Relaxed point defects in SeGaSi3 (R3m)

Each is one defect in a periodic cell, named by the atoms that it adds and removes. Nearby atoms may have rearranged, and its site needn't be the most stable one. Unless it was free, the lattice is the bulk crystal's, which may come from another functional.

Se in place of one Ga atom (Ga13Se15Si42, charge -3), relaxed in r2SCAN+rVV10:
70
Lattice="-7.6335 -6.6108 0 1.9084 -9.9162 0 0 -2.2036 17.3774" pbc="T T T"
Se -5.719 -16.511 0.14
Se -1.899 -10.019 0.114
Se -1.787 -3.312 0.11
Se -3.762 -6.563 0.176
Ga -1.941 -12.237 1.129
Ga -3.856 -8.846 1.085
Ga -0.016 -8.732 1.095
Ga -1.709 -5.56 1.128
Ga -5.708 -5.428 1.134
Ga 0.205 -2.312 1.133
Se -6.027 -11.723 1.736
Si -1.889 -12.146 3.541
Si -3.809 -8.86 3.518
Si 0.019 -8.802 3.518
Si -5.707 -5.503 3.548
Si -1.831 -5.522 3.549
Si 0.056 -2.244 3.547
Si -5.716 -12.112 3.867
Si 0.031 -11.021 4.295
Si -5.701 -7.712 4.341
Si -1.906 -7.727 4.331
Si -3.778 -4.424 4.338
Si -5.716 -14.362 4.415
Si -3.76 -11.016 4.432
Si -0.01 -4.384 4.495
Si 0.008 -11.019 6.672
Si -5.715 -7.72 6.699
Si -1.906 -7.725 6.696
Si -3.809 -4.416 6.696
Si -5.726 -14.356 6.75
Si -3.782 -11.016 6.769
Si -0.035 -4.39 6.812
Si -5.729 -16.547 7.529
Si -3.817 -13.231 7.515
Si -5.724 -9.911 7.527
Si -1.885 -9.906 7.536
Si -3.819 -6.609 7.503
Si -0.012 -6.617 7.526
Si -1.947 -3.278 7.547
Si -3.831 -6.621 9.848
Si -5.739 -16.553 9.875
Si -3.828 -13.247 9.865
Si -5.735 -9.926 9.866
Si -1.902 -9.929 9.877
Si -0.017 -6.639 9.873
Si -1.941 -3.304 9.881
Si -3.828 -8.815 10.636
Si -1.933 -5.513 10.649
Si -3.837 -15.443 10.67
Si -5.745 -12.13 10.652
Si -1.943 -12.126 10.678
Si -0.01 -8.829 10.698
Si -0.028 -2.213 10.66
Ga -3.84 -8.808 13.022
Ga -1.943 -5.513 13.045
Ga -0.038 -2.203 13.047
Ga -3.836 -15.444 13.074
Ga -5.752 -12.113 13.055
Ga -1.955 -12.128 13.062
Ga -0.029 -8.834 13.094
Se -5.742 -16.544 14.21
Se -3.849 -13.233 14.193
Se -0.027 -13.23 14.187
Se -5.742 -9.895 14.162
Se -1.958 -9.931 14.187
Se -3.819 -6.622 14.195
Se -0.024 -6.605 14.184
Se -5.632 -11.725 17.014
Se -0.245 -9.025 17.085
Se -3.651 -15.525 17.278

Se in place of one Ga atom (Ga13Se15Si42, charge -2, atomic moments summing to 0.6 μB), relaxed in r2SCAN+rVV10:
70
Lattice="-7.6335 -6.6108 0 1.9084 -9.9162 0 0 -2.2036 17.3774" pbc="T T T"
Se -5.709 -16.508 0.126
Se -1.893 -10.016 0.106
Se -3.776 -6.579 0.144
Se -1.778 -3.317 0.105
Ga -1.918 -12.241 1.132
Ga -3.805 -8.816 1.127
Ga -0.018 -8.8 1.132
Ga -1.767 -5.547 1.148
Ga -5.7 -5.423 1.137
Ga 0.173 -2.269 1.153
Se -6.184 -11.857 1.606
Si -1.883 -12.148 3.538
Si -3.795 -8.831 3.542
Si 0.017 -8.812 3.541
Si -5.705 -5.503 3.545
Si -1.849 -5.511 3.561
Si 0.049 -2.232 3.562
Si -5.74 -12.105 3.795
Si 0.025 -11.023 4.315
Si -5.704 -7.704 4.349
Si -5.714 -14.35 4.39
Si -3.77 -11.012 4.381
Si -1.896 -7.711 4.352
Si -3.791 -4.419 4.352
Si -0.016 -4.379 4.488
Si -5.727 -14.343 6.733
Si -3.801 -11.022 6.729
Si 0.002 -11.024 6.684
Si -5.718 -7.713 6.703
Si -1.907 -7.718 6.708
Si -3.812 -4.413 6.706
Si -0.032 -4.392 6.807
Si -5.735 -16.538 7.517
Si -3.821 -13.226 7.51
Si -5.726 -9.908 7.517
Si -1.902 -9.911 7.516
Si -3.821 -6.607 7.509
Si -0.01 -6.615 7.528
Si -1.945 -3.282 7.55
Si -5.735 -16.542 9.866
Si -3.826 -13.238 9.861
Si -5.728 -9.927 9.861
Si -1.91 -9.93 9.864
Si -3.826 -6.618 9.855
Si -0.012 -6.633 9.873
Si -1.934 -3.303 9.884
Si -3.826 -8.814 10.64
Si -3.834 -15.433 10.665
Si -5.741 -12.126 10.653
Si -1.939 -12.121 10.675
Si -0.015 -8.827 10.677
Si -1.926 -5.51 10.652
Si -0.017 -2.208 10.653
Ga -3.834 -8.806 13.03
Ga -1.925 -5.508 13.048
Ga -0.024 -2.199 13.047
Ga -3.827 -15.435 13.068
Ga -5.741 -12.112 13.054
Ga -1.942 -12.122 13.064
Ga -0.015 -8.827 13.076
Se -5.729 -16.538 14.2
Se -3.836 -13.229 14.191
Se -0.011 -13.223 14.186
Se -5.736 -9.901 14.169
Se -1.94 -9.922 14.181
Se -3.808 -6.619 14.185
Se -0.009 -6.609 14.183
Se -5.609 -11.814 17.155
Se -0.243 -9.043 17.162
Se -3.63 -15.52 17.289

Se in place of one Si atom (Ga14Se15Si41, charge -2), relaxed in r2SCAN+rVV10:
70
Lattice="-7.6335 -6.6108 0 1.9084 -9.9162 0 0 -2.2036 17.3774" pbc="T T T"
Se -3.809 -6.557 0.045
Se -5.708 -16.463 0.059
Se -3.805 -13.16 0.076
Se -5.711 -9.858 0.062
Se -1.88 -9.84 0.08
Se 0.031 -6.565 0.074
Se -1.901 -3.229 0.061
Ga -5.714 -12.049 1.212
Ga -1.897 -12.046 1.2
Ga -3.808 -8.744 1.195
Ga 0.02 -8.749 1.22
Ga -5.715 -5.44 1.194
Ga -1.903 -5.446 1.166
Ga 0.01 -2.13 1.193
Si -5.712 -12.059 3.601
Si -1.889 -12.06 3.581
Si -3.809 -8.751 3.58
Si 0.013 -8.757 3.601
Si -1.898 -5.454 3.551
Si -5.716 -5.439 3.575
Si 0.008 -2.141 3.579
Si -5.722 -14.259 4.379
Si -3.804 -10.951 4.365
Si 0.009 -10.957 4.38
Si -5.725 -7.633 4.351
Si -1.91 -7.644 4.367
Si -3.805 -4.347 4.357
Si -0.007 -4.344 4.352
Si -5.724 -14.281 6.724
Si -3.802 -10.978 6.709
Si 0.008 -10.99 6.734
Si -1.914 -7.684 6.726
Si -5.729 -7.641 6.695
Si -3.809 -4.384 6.714
Si -0.016 -4.367 6.699
Si -5.733 -9.858 7.382
Si -5.741 -16.482 7.524
Si -3.802 -13.189 7.466
Si -1.898 -9.886 7.516
Si -3.825 -6.576 7.521
Si -0.021 -6.571 7.471
Si -1.926 -3.276 7.526
Si -5.718 -9.751 9.678
Si -3.671 -13.233 9.782
Si -0.139 -6.609 9.798
Si -5.737 -16.496 9.877
Si -1.878 -9.887 9.858
Si -3.864 -6.594 9.872
Si -1.9 -3.295 9.876
Se -5.753 -12.018 10.436
Si -3.826 -8.824 10.624
Si 0.019 -2.199 10.623
Si -3.849 -15.388 10.685
Si -1.887 -12.083 10.666
Si -0.004 -8.771 10.69
Si -1.955 -5.496 10.685
Ga -3.895 -9.013 13.02
Ga 0.097 -2.353 13.015
Ga -3.813 -15.464 13.092
Ga -5.746 -12.871 13.114
Ga -1.908 -12.262 13.067
Ga -0.062 -8.86 13.105
Ga -1.937 -5.655 13.098
Se -5.724 -16.618 14.126
Se -5.734 -10.202 14.057
Se -1.949 -10.071 14.144
Se -3.867 -6.801 14.135
Se -1.833 -3.391 14.124
Se -3.502 -13.449 14.447
Se -0.321 -6.841 14.462

Se in place of one Si atom (Ga14Se15Si41, charge -1, atomic moments summing to 0.3 μB), relaxed in r2SCAN+rVV10:
70
Lattice="-7.6335 -6.6108 0 1.9084 -9.9162 0 0 -2.2036 17.3774" pbc="T T T"
Se -3.812 -6.569 0.039
Se -5.716 -16.473 0.054
Se -3.81 -13.168 0.067
Se -5.716 -9.868 0.061
Se -1.884 -9.854 0.077
Se 0.025 -6.577 0.078
Se -1.906 -3.24 0.064
Ga -5.716 -12.059 1.203
Ga -1.906 -12.056 1.191
Ga -3.812 -8.753 1.184
Ga 0.016 -8.762 1.212
Ga -1.909 -5.456 1.159
Ga -5.719 -5.45 1.174
Ga 0.007 -2.138 1.183
Si -1.903 -5.46 3.548
Si -5.714 -12.066 3.59
Si -1.892 -12.067 3.574
Si -3.809 -8.755 3.571
Si 0.009 -8.764 3.595
Si -5.718 -5.444 3.555
Si 0.008 -2.146 3.569
Si -5.725 -7.633 4.338
Si -0.01 -4.347 4.344
Si -5.723 -14.266 4.369
Si -3.805 -10.954 4.354
Si 0.006 -10.963 4.375
Si -1.911 -7.648 4.365
Si -3.812 -4.352 4.352
Si -5.724 -14.288 6.717
Si -3.798 -10.974 6.699
Si 0.008 -10.987 6.728
Si -1.915 -7.677 6.722
Si -5.726 -7.639 6.682
Si -3.81 -4.378 6.708
Si -0.015 -4.363 6.69
Si -5.731 -9.85 7.38
Si -5.735 -16.483 7.526
Si -3.815 -13.179 7.471
Si -1.899 -9.878 7.517
Si -3.827 -6.568 7.522
Si -0.01 -6.564 7.475
Si -1.923 -3.271 7.522
Si -5.722 -9.751 9.675
Si -3.703 -13.229 9.795
Si -0.103 -6.613 9.806
Si -5.729 -16.5 9.88
Si -1.887 -9.883 9.864
Si -3.847 -6.588 9.876
Si -1.909 -3.297 9.874
Se -5.743 -12.009 10.486
Si -3.828 -8.814 10.632
Si 0.006 -2.196 10.63
Si -3.844 -15.385 10.698
Si -1.899 -12.082 10.681
Si 0.004 -8.776 10.702
Si -1.936 -5.494 10.694
Ga -3.891 -8.997 13.03
Ga 0.093 -2.345 13.026
Ga -3.8 -15.467 13.103
Ga -5.741 -12.857 13.145
Ga -1.908 -12.244 13.084
Ga -0.055 -8.86 13.115
Ga -1.926 -5.64 13.106
Se -5.716 -16.612 14.13
Se -5.73 -10.198 14.054
Se -3.849 -6.79 14.145
Se -1.838 -3.385 14.131
Se -1.947 -10.057 14.153
Se -3.515 -13.441 14.441
Se -0.301 -6.832 14.459

Si in place of one Ga atom (Ga31Se32Si97, charge +1), relaxed in r2SCAN+rVV10:
160
Lattice="-15.2669 0 0 -7.6335 -13.2216 0 -7.6335 4.4072 17.3774" pbc="T T T"
Se -11.439 -6.607 0.049
Se -9.534 -3.309 0.05
Se -7.627 -0.014 0.049
Se -20.969 -9.917 0.057
Se -9.552 -9.915 0.06
Se -19.089 -6.605 0.05
Se -7.631 -6.611 0.053
Se -17.164 -3.324 0.058
Se -13.36 -3.32 0.058
Se -5.721 -3.309 0.052
Se -15.261 -0.002 0.058
Se -11.434 0.012 0.06
Se -3.822 0.011 0.058
Se -17.084 -9.866 0.162
Se -13.445 -9.863 0.163
Se -15.26 -6.716 0.162
Ga -17.149 -12.178 1.221
Ga -13.372 -12.179 1.22
Ga -20.986 -12.121 1.191
Ga -9.535 -12.12 1.19
Ga -19.119 -8.768 1.22
Si -15.266 -8.815 1.208
Ga -11.406 -8.769 1.221
Ga -7.625 -8.808 1.184
Ga -17.229 -5.497 1.221
Ga -13.293 -5.494 1.221
Ga -9.526 -5.502 1.188
Ga -5.736 -5.502 1.189
Ga -15.261 -2.204 1.191
Ga -11.436 -2.209 1.184
Ga -7.628 -2.221 1.188
Ga -3.817 -2.209 1.184
Si -20.994 -12.119 3.58
Si -17.18 -12.127 3.599
Si -13.353 -12.128 3.598
Si -9.539 -12.121 3.579
Si -19.093 -8.813 3.599
Si -15.268 -8.813 3.569
Si -11.441 -8.815 3.599
Si -7.633 -8.816 3.576
Si -17.181 -5.498 3.599
Si -13.355 -5.5 3.599
Si -9.54 -5.507 3.577
Si -5.728 -5.506 3.579
Si -15.267 -2.199 3.58
Si -11.452 -2.202 3.575
Si -7.634 -2.206 3.578
Si -3.815 -2.202 3.576
Si -22.902 -11.017 4.368
Si -19.089 -11.02 4.373
Si -15.267 -11.026 4.358
Si -11.446 -11.022 4.372
Si -21.002 -7.707 4.374
Si -17.183 -7.707 4.359
Si -13.352 -7.709 4.36
Si -9.534 -7.708 4.372
Si -19.094 -4.402 4.376
Si -15.268 -4.4 4.373
Si -11.443 -4.402 4.373
Si -7.635 -4.407 4.371
Si -17.177 -1.102 4.369
Si -13.358 -1.101 4.368
Si -9.543 -1.112 4.373
Si -5.726 -1.113 4.373
Si -22.902 -11.018 6.72
Si -19.086 -11.018 6.725
Si -15.269 -11.009 6.717
Si -11.45 -11.019 6.724
Si -20.997 -7.712 6.724
Si -17.17 -7.716 6.717
Si -13.367 -7.716 6.718
Si -9.541 -7.712 6.723
Si -19.088 -4.404 6.726
Si -15.269 -4.405 6.725
Si -11.451 -4.404 6.724
Si -7.635 -4.407 6.724
Si -17.177 -1.101 6.721
Si -13.361 -1.1 6.72
Si -9.545 -1.104 6.724
Si -5.725 -1.104 6.724
Si -24.81 -9.916 7.513
Si -20.996 -9.917 7.513
Si -17.179 -9.917 7.513
Si -13.36 -9.918 7.513
Si -22.904 -6.61 7.516
Si -19.085 -6.612 7.503
Si -15.27 -6.609 7.514
Si -11.455 -6.612 7.503
Si -20.997 -3.306 7.517
Si -17.179 -3.305 7.514
Si -13.361 -3.304 7.514
Si -9.544 -3.306 7.515
Si -19.086 -0.002 7.514
Si -15.27 0 7.512
Si -11.453 -0.002 7.514
Si -7.636 0.002 7.503
Si -24.813 -9.917 9.865
Si -20.996 -9.917 9.864
Si -17.179 -9.917 9.866
Si -13.362 -9.916 9.866
Si -22.904 -6.611 9.865
Si -19.085 -6.613 9.858
Si -15.27 -6.611 9.866
Si -11.456 -6.613 9.858
Si -20.997 -3.306 9.866
Si -17.179 -3.305 9.865
Si -13.363 -3.306 9.865
Si -9.546 -3.306 9.864
Si -19.087 0 9.865
Si -15.27 -0.001 9.864
Si -11.454 0 9.865
Si -7.636 0.002 9.857
Si -22.905 -8.816 10.65
Si -20.994 -5.512 10.646
Si -9.548 -5.511 10.646
Si -7.639 -2.203 10.647
Si -19.088 -8.815 10.651
Si -15.271 -8.816 10.652
Si -11.454 -8.815 10.651
Si -17.181 -5.51 10.651
Si -13.361 -5.511 10.651
Si -19.088 -2.205 10.65
Si -15.272 -2.205 10.652
Si -11.455 -2.205 10.65
Si -17.178 1.1 10.652
Si -13.363 1.1 10.652
Si -9.544 1.099 10.651
Si -5.73 1.1 10.651
Ga -24.805 -5.511 13.046
Ga -20.987 -5.511 13.046
Ga -22.896 -2.204 13.047
Ga -26.713 -8.814 13.054
Ga -22.896 -8.817 13.05
Ga -19.078 -8.815 13.053
Ga -15.262 -8.815 13.054
Ga -17.171 -5.511 13.053
Ga -13.352 -5.512 13.053
Ga -19.078 -2.205 13.051
Ga -15.263 -2.205 13.053
Ga -11.446 -2.204 13.05
Ga -20.989 1.1 13.054
Ga -17.17 1.1 13.053
Ga -13.354 1.1 13.053
Ga -9.535 1.1 13.053
Se -26.709 -6.609 14.188
Se -22.897 -6.611 14.178
Se -19.086 -6.609 14.186
Se -15.263 -6.612 14.185
Se -24.804 -3.308 14.178
Se -20.989 -3.308 14.179
Se -17.173 -3.308 14.183
Se -13.354 -3.308 14.182
Se -22.897 -0.007 14.188
Se -19.081 -0.002 14.182
Se -15.264 -0.001 14.184
Se -11.445 -0.002 14.182
Se -20.988 3.304 14.186
Se -17.172 3.305 14.182
Se -13.355 3.305 14.182
Se -9.538 3.304 14.185

Se in place of one Si atom (Ga32Se33Si95, charge +2), relaxed in r2SCAN+rVV10:
160
Lattice="-15.2669 0 0 -7.6335 -13.2216 0 -7.6335 4.4072 17.3774" pbc="T T T"
Se -20.993 -9.921 0.075
Se -17.173 -9.918 0.078
Se -13.352 -9.918 0.078
Se -9.535 -9.92 0.075
Se -19.078 -6.614 0.083
Se -15.262 -6.61 0.079
Se -11.447 -6.615 0.083
Se -7.63 -6.617 0.081
Se -17.169 -3.298 0.082
Se -13.357 -3.299 0.082
Se -9.539 -3.305 0.082
Se -5.72 -3.306 0.082
Se -15.265 0.002 0.092
Se -11.458 0.002 0.08
Se -7.629 0.005 0.082
Se -3.802 0.002 0.08
Ga -20.99 -12.114 1.212
Ga -17.177 -12.12 1.198
Ga -13.348 -12.119 1.199
Ga -9.538 -12.113 1.212
Ga -19.084 -8.82 1.199
Ga -15.262 -8.815 1.195
Ga -11.442 -8.819 1.2
Ga -7.63 -8.818 1.204
Ga -17.169 -5.506 1.2
Ga -13.354 -5.506 1.201
Ga -9.537 -5.51 1.204
Ga -5.721 -5.511 1.203
Ga -15.263 -2.202 1.213
Ga -11.446 -2.201 1.205
Ga -7.629 -2.2 1.202
Ga -3.813 -2.201 1.205
Si -20.993 -12.115 3.603
Si -17.178 -12.118 3.59
Si -13.357 -12.118 3.591
Si -9.542 -12.114 3.603
Si -19.088 -8.813 3.591
Si -15.268 -8.812 3.587
Si -11.449 -8.813 3.592
Si -7.635 -8.814 3.592
Si -17.175 -5.503 3.591
Si -13.359 -5.504 3.592
Si -9.543 -5.506 3.594
Si -5.726 -5.506 3.593
Si -15.267 -2.198 3.604
Si -11.453 -2.199 3.593
Si -7.634 -2.2 3.591
Si -3.815 -2.198 3.593
Si -22.901 -11.014 4.384
Si -19.08 -11.014 4.382
Si -15.269 -11.017 4.365
Si -11.455 -11.014 4.382
Si -20.996 -7.71 4.374
Si -17.178 -7.71 4.364
Si -13.361 -7.711 4.367
Si -9.543 -7.711 4.374
Si -19.085 -4.403 4.373
Si -15.268 -4.407 4.382
Si -11.452 -4.403 4.375
Si -7.635 -4.404 4.376
Si -17.177 -1.097 4.383
Si -13.358 -1.098 4.383
Si -9.544 -1.1 4.373
Si -5.726 -1.1 4.373
Si -22.902 -11.014 6.734
Si -19.093 -11.018 6.74
Si -15.27 -11.032 6.718
Si -11.445 -11.02 6.74
Si -21.002 -7.708 6.724
Si -17.195 -7.7 6.717
Si -13.348 -7.702 6.721
Si -9.54 -7.709 6.725
Si -19.09 -4.398 6.724
Si -15.27 -4.392 6.74
Si -11.451 -4.398 6.726
Si -7.637 -4.404 6.727
Si -17.175 -1.095 6.733
Si -13.361 -1.095 6.733
Si -9.547 -1.104 6.724
Si -5.725 -1.104 6.723
Si -24.81 -9.909 7.523
Si -20.997 -9.907 7.523
Si -17.165 -9.904 7.493
Si -13.376 -9.908 7.494
Si -22.906 -6.605 7.522
Si -19.1 -6.6 7.511
Si -15.273 -6.622 7.489
Si -11.445 -6.602 7.511
Si -20.998 -3.304 7.521
Si -17.185 -3.299 7.522
Si -13.357 -3.299 7.523
Si -9.544 -3.304 7.522
Si -19.09 -0.003 7.523
Si -15.269 0.005 7.527
Si -11.45 -0.001 7.523
Si -7.637 -0.01 7.509
Si -17.279 -9.97 9.835
Si -13.261 -9.979 9.836
Si -15.28 -6.478 9.831
Si -24.807 -9.918 9.87
Si -21.001 -9.918 9.87
Si -22.91 -6.606 9.871
Si -19.11 -6.595 9.855
Si -11.446 -6.598 9.855
Si -20.997 -3.302 9.87
Si -17.175 -3.29 9.869
Si -13.369 -3.291 9.87
Si -9.55 -3.304 9.871
Si -19.076 0 9.87
Si -15.27 0.006 9.877
Si -11.464 0.003 9.87
Si -7.639 -0.021 9.853
Si -22.906 -8.804 10.671
Si -19.107 -8.781 10.676
Se -15.266 -8.799 10.711
Si -11.438 -8.785 10.677
Si -21.011 -5.501 10.672
Si -17.222 -5.5 10.682
Si -13.336 -5.501 10.679
Si -9.546 -5.504 10.671
Si -19.095 -2.206 10.676
Si -15.273 -2.197 10.673
Si -11.452 -2.204 10.674
Si -7.641 -2.215 10.67
Si -17.179 1.106 10.671
Si -13.363 1.107 10.671
Si -9.531 1.074 10.676
Si -5.746 1.068 10.679
Ga -26.673 -8.774 13.071
Ga -22.901 -8.794 13.07
Ga -19.129 -8.771 13.07
Ga -24.804 -5.5 13.071
Ga -21.008 -5.493 13.072
Ga -17.218 -5.48 13.075
Ga -13.325 -5.481 13.073
Ga -22.902 -2.218 13.071
Ga -19.087 -2.208 13.076
Ga -15.267 -2.198 13.072
Ga -11.444 -2.208 13.074
Ga -21 1.056 13.073
Ga -17.173 1.11 13.069
Ga -13.359 1.11 13.069
Ga -9.538 1.058 13.07
Ga -15.272 -8.793 13.345
Se -26.721 -6.597 14.218
Se -22.905 -6.6 14.211
Se -19.092 -6.593 14.217
Se -15.272 -6.556 14.197
Se -24.809 -3.306 14.211
Se -20.995 -3.3 14.212
Se -17.174 -3.303 14.214
Se -13.361 -3.304 14.211
Se -22.903 -0.009 14.215
Se -19.086 0.004 14.205
Se -15.268 0.005 14.201
Se -11.45 0.004 14.205
Se -20.963 3.297 14.172
Se -17.174 3.316 14.206
Se -13.36 3.317 14.205
Se -9.578 3.297 14.176

Ga in place of one Si atom (Ga33Se32Si95, charge -1), relaxed in r2SCAN+rVV10:
160
Lattice="-15.2669 0 0 -7.6335 -13.2216 0 -7.6335 4.4072 17.3774" pbc="T T T"
Se -15.26 -0.001 0.039
Se -20.984 -9.917 0.062
Se -17.169 -9.917 0.068
Se -13.354 -9.916 0.068
Se -9.538 -9.915 0.061
Se -19.079 -6.612 0.063
Se -15.263 -6.613 0.068
Se -11.443 -6.611 0.063
Se -7.627 -6.61 0.066
Se -17.17 -3.309 0.064
Se -13.353 -3.311 0.062
Se -9.535 -3.308 0.065
Se -5.722 -3.306 0.066
Se -11.44 -0.001 0.062
Se -7.628 -0.002 0.063
Se -3.815 0.001 0.062
Ga -20.99 -12.125 1.18
Ga -17.168 -12.121 1.192
Ga -13.355 -12.119 1.192
Ga -9.53 -12.123 1.178
Ga -19.078 -8.813 1.192
Ga -15.262 -8.814 1.197
Ga -11.444 -8.813 1.192
Ga -7.626 -8.816 1.187
Ga -17.171 -5.51 1.193
Ga -13.352 -5.511 1.192
Ga -9.537 -5.51 1.192
Ga -5.718 -5.508 1.191
Ga -15.26 -2.197 1.18
Ga -11.445 -2.204 1.188
Ga -7.629 -2.203 1.192
Ga -3.81 -2.202 1.187
Si -20.996 -12.12 3.568
Si -17.174 -12.117 3.58
Si -13.361 -12.116 3.58
Si -9.538 -12.12 3.567
Si -19.082 -8.812 3.58
Si -15.267 -8.812 3.585
Si -11.452 -8.812 3.58
Si -7.632 -8.811 3.577
Si -17.176 -5.509 3.581
Si -13.359 -5.51 3.579
Si -9.541 -5.508 3.581
Si -5.724 -5.506 3.581
Si -15.268 -2.197 3.568
Si -11.45 -2.203 3.578
Si -7.635 -2.201 3.582
Si -3.819 -2.201 3.578
Si -22.901 -11.018 4.362
Si -19.089 -11.022 4.356
Si -15.267 -11.017 4.375
Si -11.444 -11.022 4.356
Si -20.99 -7.712 4.367
Si -17.175 -7.713 4.375
Si -13.359 -7.713 4.375
Si -9.542 -7.714 4.367
Si -19.083 -4.407 4.368
Si -15.267 -4.401 4.356
Si -11.451 -4.409 4.367
Si -7.633 -4.407 4.368
Si -17.176 -1.102 4.363
Si -13.359 -1.102 4.362
Si -9.544 -1.101 4.368
Si -5.727 -1.1 4.367
Si -22.903 -11.014 6.715
Si -19.09 -11.018 6.704
Si -15.271 -11.009 6.726
Si -11.45 -11.018 6.704
Si -20.991 -7.706 6.719
Si -17.171 -7.715 6.726
Si -13.367 -7.715 6.726
Si -9.546 -7.706 6.72
Si -19.089 -4.411 6.721
Si -15.269 -4.403 6.704
Si -11.451 -4.412 6.719
Si -7.636 -4.406 6.72
Si -17.182 -1.102 6.716
Si -13.361 -1.103 6.714
Si -9.541 -1.1 6.72
Si -5.735 -1.099 6.719
Si -24.812 -9.915 7.505
Si -20.994 -9.915 7.505
Si -17.192 -9.924 7.512
Si -13.349 -9.925 7.511
Si -22.902 -6.612 7.511
Si -19.08 -6.614 7.52
Si -15.269 -6.596 7.512
Si -11.458 -6.615 7.52
Si -20.995 -3.305 7.511
Si -17.179 -3.308 7.505
Si -13.36 -3.308 7.505
Si -9.545 -3.306 7.509
Si -19.09 0 7.507
Si -15.271 -0.001 7.502
Si -11.453 -0.001 7.504
Si -7.638 0.007 7.519
Si -13.355 -9.919 9.849
Si -24.808 -9.912 9.858
Si -21.004 -9.915 9.858
Si -17.191 -9.92 9.851
Si -22.906 -6.608 9.861
Si -19.072 -6.619 9.875
Si -15.269 -6.602 9.851
Si -11.468 -6.619 9.874
Si -20.995 -3.306 9.861
Si -17.186 -3.304 9.858
Si -13.36 -3.302 9.859
Si -9.544 -3.302 9.86
Si -19.09 -0.002 9.86
Si -15.274 -0.001 9.854
Si -11.457 -0.006 9.858
Si -7.64 0.02 9.874
Si -22.904 -8.818 10.637
Si -19.093 -8.837 10.638
Si -11.453 -8.837 10.637
Si -20.989 -5.516 10.639
Si -17.16 -5.502 10.638
Si -13.378 -5.498 10.637
Si -9.553 -5.511 10.639
Si -19.084 -2.201 10.635
Si -15.274 -2.206 10.641
Si -11.458 -2.205 10.636
Si -7.635 -2.195 10.638
Si -17.179 1.101 10.64
Si -13.366 1.098 10.64
Si -9.568 1.11 10.637
Si -5.714 1.113 10.637
Ga -15.274 -8.817 10.667
Ga -26.732 -8.83 13.041
Ga -22.898 -8.817 13.037
Ga -19.066 -8.826 13.043
Ga -24.816 -5.516 13.039
Ga -20.981 -5.512 13.04
Ga -17.152 -5.52 13.043
Ga -13.376 -5.519 13.041
Ga -22.899 -2.192 13.038
Ga -19.082 -2.198 13.035
Ga -15.265 -2.206 13.042
Ga -11.451 -2.206 13.036
Ga -20.99 1.125 13.041
Ga -17.178 1.102 13.041
Ga -13.358 1.105 13.041
Ga -9.546 1.125 13.042
Ga -15.266 -8.814 13.066
Se -26.72 -6.615 14.169
Se -22.898 -6.61 14.165
Se -19.079 -6.612 14.171
Se -15.263 -6.575 14.235
Se -24.806 -3.307 14.164
Se -20.993 -3.304 14.164
Se -17.18 -3.302 14.166
Se -13.354 -3.303 14.17
Se -22.902 0.005 14.17
Se -19.083 -0.003 14.171
Se -15.268 0.001 14.167
Se -11.454 -0.006 14.166
Se -20.959 3.288 14.232
Se -17.167 3.305 14.169
Se -13.364 3.307 14.172
Se -9.574 3.289 14.232
